Relaxed structures from a DFT study of the ligand transfer O* + CCl4 → O-CCl3* + Cl*, which hands Cl to a top Si atom (originally bonded to 4 O) on amorphous SiO2 with 1.4 free OH per nm²

They can include metastable forms and reference structures, such as a clean host or a free molecule. Learned potentials proposed many of the starting structures, and made any amorphous part.

A slab (CCl4H8O58Si29), relaxed in r2SCAN+rVV10 with the first 34 atoms held:
100
Lattice="12.0481 0 0 -0.1842 12.0409 0 0 0 27.5" pbc="T T F"
H 6.495 8.504 6
H 1.397 2.37 6.221
H 5.891 4.253 6.189
H 11.44 11.547 6.235
O 0.269 11.591 6.618
O 0.771 2.226 6.933
O 8.161 3.645 7.092
H 10.633 4.226 7.212
Si 6.606 3.958 7.436
Si 6.571 8.685 7.449
Si 0.771 0.764 7.654
O 7.192 10.182 7.743
H 2.94 4.14 7.884
Si 9.444 3.98 8.027
O 5.941 2.668 8.148
O 7.549 7.546 8.092
O 5.076 8.57 8.086
O 2.237 0.405 8.21
O 6.488 5.182 8.481
O 9.145 0.083 8.704
O 11.695 0.874 8.784
O 9.067 5.368 8.81
O 3.884 10.753 8.875
O 9.703 2.679 8.951
Si 7.654 6.183 8.968
Si 7.948 10.878 9
Si 3.326 0.06 9.347
Si 10.2 1.178 9.301
Si 4.285 9.267 9.312
O 8.806 9.659 9.647
O 2.968 8.441 9.835
O 6.863 11.426 10.101
O 5.329 9.28 10.562
O 2.308 11.819 10.685
Si 2.979 4.293 9.357
O 3.061 5.885 9.528
Si 5.342 2.504 9.634
O 4.484 1.142 9.651
O 4.338 3.699 10.005
O 1.747 3.638 10.207
O 6.599 2.633 10.642
O 7.388 6.404 10.551
Si 2.86 7.043 10.608
O 10.458 1.073 10.869
O 1.404 6.811 11.286
Si 9.112 9.523 11.275
O 9.171 3.238 11.555
O 4.097 7.121 11.666
O 10.53 10.158 11.722
Si 7.069 11.619 11.683
Si 7.732 2.515 11.763
Si 1.373 3.319 11.766
O 9.014 7.992 11.783
O 8.114 0.934 11.879
Si 10.461 2.291 11.926
O 11.814 3.151 11.878
Si 7.737 7.005 12.011
Si 5.05 8.419 11.954
O 7.958 10.336 12.084
Si 2.031 0.292 12.163
O 2.103 1.932 12.221
O 6.456 7.872 12.525
O 0.314 11.907 12.49
O 5.791 11.914 12.645
O 1.783 4.631 12.673
Si 1.202 6.168 12.766
O 4.31 9.383 13.01
Si 11.339 10.754 13.006
O 8.063 5.889 13.138
O 7.2 2.978 13.189
O 10.232 1.574 13.336
O 2.827 11.634 13.253
O 11.742 6.115 13.361
O 0.227 9.55 13.555
O 1.946 7.293 13.705
Si 3.608 10.432 14.023
O 10.248 11.312 14.134
Si 9.325 0.51 14.221
Si 6.26 0.07 14.28
O 7.69 11.695 14.326
Si 1.2 8.577 14.42
Si 7.526 2.648 14.748
Si 8.247 5.689 14.761
O 2.472 9.554 14.871
O 4.861 11.153 14.866
O 6.25 1.568 14.982
Si 11.387 6.352 14.957
O 9.778 6.178 15.095
O 8.81 1.741 15.222
Cl 0.577 1.842 15.283
O 7.835 4.169 15.275
O 0.093 7.785 15.375
H 7.264 7.571 15.461
O 7.21 6.621 15.581
Cl 2.918 3.491 15.718
O -0.058 5.187 15.903
H 0.858 5.245 16.186
C 1.889 2.213 16.413
Cl 2.874 0.769 16.684
Cl 1.214 2.771 17.95

A slab (CCl4H8O58Si29), relaxed in r2SCAN+rVV10 with the first 34 atoms held:
100
Lattice="12.0481 0 0 -0.1842 12.0409 0 0 0 27.5" pbc="T T F"
H 6.495 8.504 6
H 1.397 2.37 6.221
H 5.891 4.253 6.189
H 11.44 11.547 6.235
O 0.269 11.591 6.618
O 0.771 2.226 6.933
O 8.161 3.645 7.092
H 10.633 4.226 7.212
Si 6.606 3.958 7.436
Si 6.571 8.685 7.449
Si 0.771 0.764 7.654
O 7.192 10.182 7.743
H 2.94 4.14 7.884
Si 9.444 3.98 8.027
O 5.941 2.668 8.148
O 7.549 7.546 8.092
O 5.076 8.57 8.086
O 2.237 0.405 8.21
O 6.488 5.182 8.481
O 9.145 0.083 8.704
O 11.695 0.874 8.784
O 9.067 5.368 8.81
O 3.884 10.753 8.875
O 9.703 2.679 8.951
Si 7.654 6.183 8.968
Si 7.948 10.878 9
Si 3.326 0.06 9.347
Si 10.2 1.178 9.301
Si 4.285 9.267 9.312
O 8.806 9.659 9.647
O 2.968 8.441 9.835
O 6.863 11.426 10.101
O 5.329 9.28 10.562
O 2.308 11.819 10.685
Si 2.978 4.292 9.356
O 3.06 5.885 9.528
Si 5.341 2.504 9.634
O 4.484 1.142 9.651
O 4.337 3.698 10.006
O 1.745 3.636 10.204
O 6.598 2.633 10.642
O 7.389 6.403 10.551
Si 2.859 7.043 10.607
O 10.457 1.073 10.87
O 1.402 6.814 11.283
Si 9.112 9.522 11.275
O 9.169 3.238 11.556
O 4.097 7.12 11.666
O 10.53 10.157 11.722
Si 7.069 11.618 11.683
Si 7.73 2.514 11.764
Si 1.37 3.319 11.764
O 9.013 7.992 11.784
O 8.113 0.934 11.88
Si 10.459 2.291 11.927
O 11.812 3.152 11.876
Si 7.736 7.004 12.012
Si 5.049 8.419 11.954
O 7.958 10.336 12.084
Si 2.031 0.293 12.163
O 2.1 1.932 12.22
O 6.455 7.872 12.524
O 0.314 11.906 12.489
O 5.79 11.914 12.645
O 1.78 4.633 12.668
Si 1.199 6.169 12.762
O 4.307 9.383 13.008
Si 11.338 10.754 13.005
O 8.061 5.889 13.14
O 7.195 2.976 13.189
O 10.233 1.575 13.338
O 2.827 11.636 13.255
O 11.739 6.119 13.355
O 0.226 9.55 13.558
O 1.944 7.293 13.701
Si 3.608 10.432 14.023
O 10.249 11.313 14.134
Si 9.325 0.509 14.22
Si 6.261 0.067 14.28
O 7.691 11.694 14.326
Si 1.2 8.576 14.42
Si 7.525 2.646 14.748
Si 8.248 5.686 14.762
O 2.472 9.554 14.871
O 4.862 11.149 14.865
O 6.25 1.565 14.983
Si 11.389 6.35 14.952
O 9.781 6.173 15.094
O 8.808 1.738 15.223
Cl 0.62 1.851 15.317
O 7.832 4.167 15.274
O 0.095 7.782 15.375
H 7.289 7.568 15.494
Cl 3.033 3.43 15.575
O 7.214 6.617 15.588
O -0.045 5.182 15.889
H 0.853 5.272 16.215
C 1.987 2.237 16.376
Cl 2.921 0.773 16.707
Cl 1.389 2.912 17.901

A slab (H8O58Si29), relaxed in r2SCAN+rVV10 with the first 34 atoms held:
95
Lattice="12.0481 0 0 -0.1842 12.0409 0 0 0 27.5" pbc="T T F"
H 6.495 8.504 6
H 1.397 2.37 6.221
H 5.891 4.253 6.189
H 11.44 11.547 6.235
O 0.269 11.591 6.618
O 0.771 2.226 6.933
O 8.161 3.645 7.092
H 10.633 4.226 7.212
Si 6.606 3.958 7.436
Si 6.571 8.685 7.449
Si 0.771 0.764 7.654
O 7.192 10.182 7.743
H 2.94 4.14 7.884
Si 9.444 3.98 8.027
O 5.941 2.668 8.148
O 7.549 7.546 8.092
O 5.076 8.57 8.086
O 2.237 0.405 8.21
O 6.488 5.182 8.481
O 9.145 0.083 8.704
O 11.695 0.874 8.784
O 9.067 5.368 8.81
O 3.884 10.753 8.875
O 9.703 2.679 8.951
Si 7.654 6.183 8.968
Si 7.948 10.878 9
Si 3.326 0.06 9.347
Si 10.2 1.178 9.301
Si 4.285 9.267 9.312
O 8.806 9.659 9.647
O 2.968 8.441 9.835
O 6.863 11.426 10.101
O 5.329 9.28 10.562
O 2.308 11.819 10.685
Si 2.982 4.294 9.356
O 3.07 5.887 9.523
Si 5.342 2.504 9.634
O 4.484 1.142 9.651
O 4.339 3.699 10.005
O 1.75 3.639 10.206
O 6.597 2.636 10.644
O 7.389 6.405 10.551
Si 2.863 7.041 10.606
O 10.46 1.074 10.87
O 1.408 6.795 11.28
Si 9.112 9.527 11.275
O 9.171 3.242 11.544
O 4.099 7.122 11.666
O 10.529 10.164 11.723
Si 7.07 11.622 11.683
Si 7.735 2.517 11.76
Si 1.373 3.322 11.765
O 9.015 7.996 11.783
O 8.115 0.937 11.873
Si 10.46 2.296 11.922
O 11.813 3.157 11.875
Si 7.739 7.008 12.01
Si 5.05 8.421 11.956
O 7.957 10.338 12.084
Si 2.03 0.292 12.162
O 2.094 1.932 12.23
O 6.457 7.874 12.526
O 0.313 11.912 12.496
O 5.791 11.92 12.643
O 1.785 4.626 12.679
Si 1.208 6.165 12.767
O 4.314 9.387 13.013
Si 11.337 10.758 13.008
O 8.068 5.895 13.139
O 7.212 2.981 13.189
O 10.222 1.593 13.337
O 2.824 11.635 13.255
O 11.742 6.11 13.351
O 0.222 9.555 13.562
O 1.942 7.307 13.688
Si 3.607 10.433 14.025
O 10.25 11.325 14.135
Si 9.326 0.52 14.219
Si 6.257 0.077 14.278
O 7.691 11.708 14.321
Si 1.198 8.576 14.42
Si 7.528 2.65 14.75
Si 8.25 5.689 14.759
Si 11.402 6.348 14.949
O 2.468 9.558 14.869
O 4.854 11.167 14.865
O 6.252 1.575 14.981
O 9.792 6.143 15.102
O 8.814 1.745 15.234
O 7.845 4.169 15.278
H 7.218 7.567 15.411
O 0.084 7.781 15.364
O 7.222 6.624 15.585
O 0.099 5.253 15.884
H 11.718 4.405 16.008

A slab (CCl4H8O58Si29), relaxed in r2SCAN+rVV10 with the first 34 atoms held:
100
Lattice="12.0481 0 0 -0.1842 12.0409 0 0 0 27.5" pbc="T T F"
H 6.495 8.504 6
H 1.397 2.37 6.221
H 5.891 4.253 6.189
H 11.44 11.547 6.235
O 0.269 11.591 6.618
O 0.771 2.226 6.933
O 8.161 3.645 7.092
H 10.633 4.226 7.212
Si 6.606 3.958 7.436
Si 6.571 8.685 7.449
Si 0.771 0.764 7.654
O 7.192 10.182 7.743
H 2.94 4.14 7.884
Si 9.444 3.98 8.027
O 5.941 2.668 8.148
O 7.549 7.546 8.092
O 5.076 8.57 8.086
O 2.237 0.405 8.21
O 6.488 5.182 8.481
O 9.145 0.083 8.704
O 11.695 0.874 8.784
O 9.067 5.368 8.81
O 3.884 10.753 8.875
O 9.703 2.679 8.951
Si 7.654 6.183 8.968
Si 7.948 10.878 9
Si 3.326 0.06 9.347
Si 10.2 1.178 9.301
Si 4.285 9.267 9.312
O 8.806 9.659 9.647
O 2.968 8.441 9.835
O 6.863 11.426 10.101
O 5.329 9.28 10.562
O 2.308 11.819 10.685
Si 3.024 4.291 9.38
O 4.461 1.152 9.64
Si 5.361 2.473 9.626
O 2.979 5.876 9.632
O 4.42 3.721 10.013
O 1.819 3.577 10.207
O 6.689 2.357 10.549
O 7.326 6.419 10.531
Si 2.816 7.074 10.68
O 10.404 1.071 10.879
Si 9.13 9.453 11.262
O 1.396 6.941 11.467
O 9.113 3.201 11.593
O 11.777 3.243 11.707
O 4.078 7.133 11.707
O 10.579 10.03 11.668
Si 7.072 11.544 11.699
Si 7.699 2.455 11.776
Si 1.354 3.356 11.757
O 8.979 7.925 11.774
Si 10.478 2.327 11.903
Si 5.028 8.438 11.947
Si 7.652 7.003 12.005
O 7.995 10.295 12.073
Si 2.007 0.299 12.156
O 8.171 0.86 12.163
O 1.974 1.933 12.249
O 6.432 7.934 12.524
O 0.341 11.775 12.497
O 1.794 4.677 12.643
O 5.769 11.836 12.604
Si 1.114 6.174 12.888
O 4.251 9.441 12.912
O 6.905 3.005 13.026
Si 11.273 10.699 12.991
O 7.797 5.826 13.091
O 2.893 11.762 13.223
O 10.374 1.647 13.345
O 11.652 5.832 13.377
O 0.038 9.493 13.739
Si 9.149 0.573 13.927
Si 3.63 10.51 13.938
O 10.062 11.35 13.889
O 1.612 7.289 13.995
Si 6.029 12.021 14.261
H 11.375 2.696 14.398
O 7.612 11.647 14.382
O 9.581 4.701 14.535
Si 7.158 2.627 14.598
O 11.921 3.468 14.63
Si 11.168 4.892 14.635
Si 8.1 5.336 14.612
Si 1.21 8.758 14.582
O 8.571 1.867 14.836
O 2.516 9.685 14.762
O 6.004 1.495 14.861
O 4.854 11.078 14.863
O 7.163 4.12 15.23
O 7.961 6.647 15.537
O 0.634 8.542 16.113
Cl 11.603 5.785 16.4
H 8.065 6.576 16.487
Cl 0.248 11.089 16.66
C 0.607 9.376 17.15
Cl 2.173 9.379 18.028
Cl 11.373 8.859 18.28

A slab (CCl4H8O58Si29), relaxed in r2SCAN+rVV10 with the first 34 atoms held:
100
Lattice="12.0481 0 0 -0.1842 12.0409 0 0 0 27.5" pbc="T T F"
H 6.495 8.504 6
H 1.397 2.37 6.221
H 5.891 4.253 6.189
H 11.44 11.547 6.235
O 0.269 11.591 6.618
O 0.771 2.226 6.933
O 8.161 3.645 7.092
H 10.633 4.226 7.212
Si 6.606 3.958 7.436
Si 6.571 8.685 7.449
Si 0.771 0.764 7.654
O 7.192 10.182 7.743
H 2.94 4.14 7.884
Si 9.444 3.98 8.027
O 5.941 2.668 8.148
O 7.549 7.546 8.092
O 5.076 8.57 8.086
O 2.237 0.405 8.21
O 6.488 5.182 8.481
O 9.145 0.083 8.704
O 11.695 0.874 8.784
O 9.067 5.368 8.81
O 3.884 10.753 8.875
O 9.703 2.679 8.951
Si 7.654 6.183 8.968
Si 7.948 10.878 9
Si 3.326 0.06 9.347
Si 10.2 1.178 9.301
Si 4.285 9.267 9.312
O 8.806 9.659 9.647
O 2.968 8.441 9.835
O 6.863 11.426 10.101
O 5.329 9.28 10.562
O 2.308 11.819 10.685
Si 2.946 4.309 9.371
O 4.469 1.154 9.649
Si 5.322 2.518 9.627
O 2.964 5.897 9.598
O 4.32 3.719 9.991
O 1.724 3.658 10.238
O 7.326 6.414 10.533
O 6.57 2.636 10.642
Si 2.825 7.075 10.668
O 10.479 1.101 10.873
Si 9.124 9.48 11.291
O 1.403 6.938 11.437
O 9.13 3.253 11.537
Si 7.714 2.489 11.744
O 4.084 7.133 11.701
Si 7.1 11.602 11.672
O 8.136 0.921 11.824
Si 1.319 3.375 11.796
O 8.97 7.937 11.774
O 10.547 10.066 11.83
Si 10.429 2.327 11.924
O 11.76 3.219 11.881
Si 5.041 8.435 11.94
Si 7.656 6.99 12.004
O 7.981 10.321 12.081
Si 2.037 0.321 12.161
O 2.019 1.963 12.238
O 6.438 7.924 12.536
O 0.361 11.829 12.528
O 5.822 11.885 12.631
O 1.692 4.695 12.723
Si 1.081 6.227 12.869
O 4.287 9.454 12.908
O 7.789 5.808 13.1
Si 11.347 10.733 13.097
O 7.175 2.88 13.183
O 11.548 6.078 13.233
O 2.924 11.767 13.233
O 10.207 1.631 13.345
O 0.211 9.573 13.794
Si 3.712 10.536 13.942
O 1.678 7.314 13.954
Si 9.339 0.569 14.245
O 10.276 11.383 14.184
Si 6.306 0.009 14.258
O 7.738 11.707 14.302
Si 1.352 8.771 14.607
Si 7.941 5.404 14.69
Si 10.816 6.094 14.688
Si 7.359 2.553 14.763
O 9.546 5.117 14.796
O 2.65 9.697 14.829
O 4.956 11.088 14.857
O 6.153 1.461 14.986
Cl 10.026 7.972 15.022
O 8.735 1.783 15.23
O 7.254 4.058 15.329
H 7.55 7.458 15.462
O 7.307 6.546 15.634
O 11.953 5.694 15.751
O 0.75 8.546 16.135
H 11.882 5.958 16.675
Cl 2.819 7.308 17.152
C 1.365 8.349 17.295
Cl 1.84 9.895 18.066
Cl 0.196 7.522 18.413
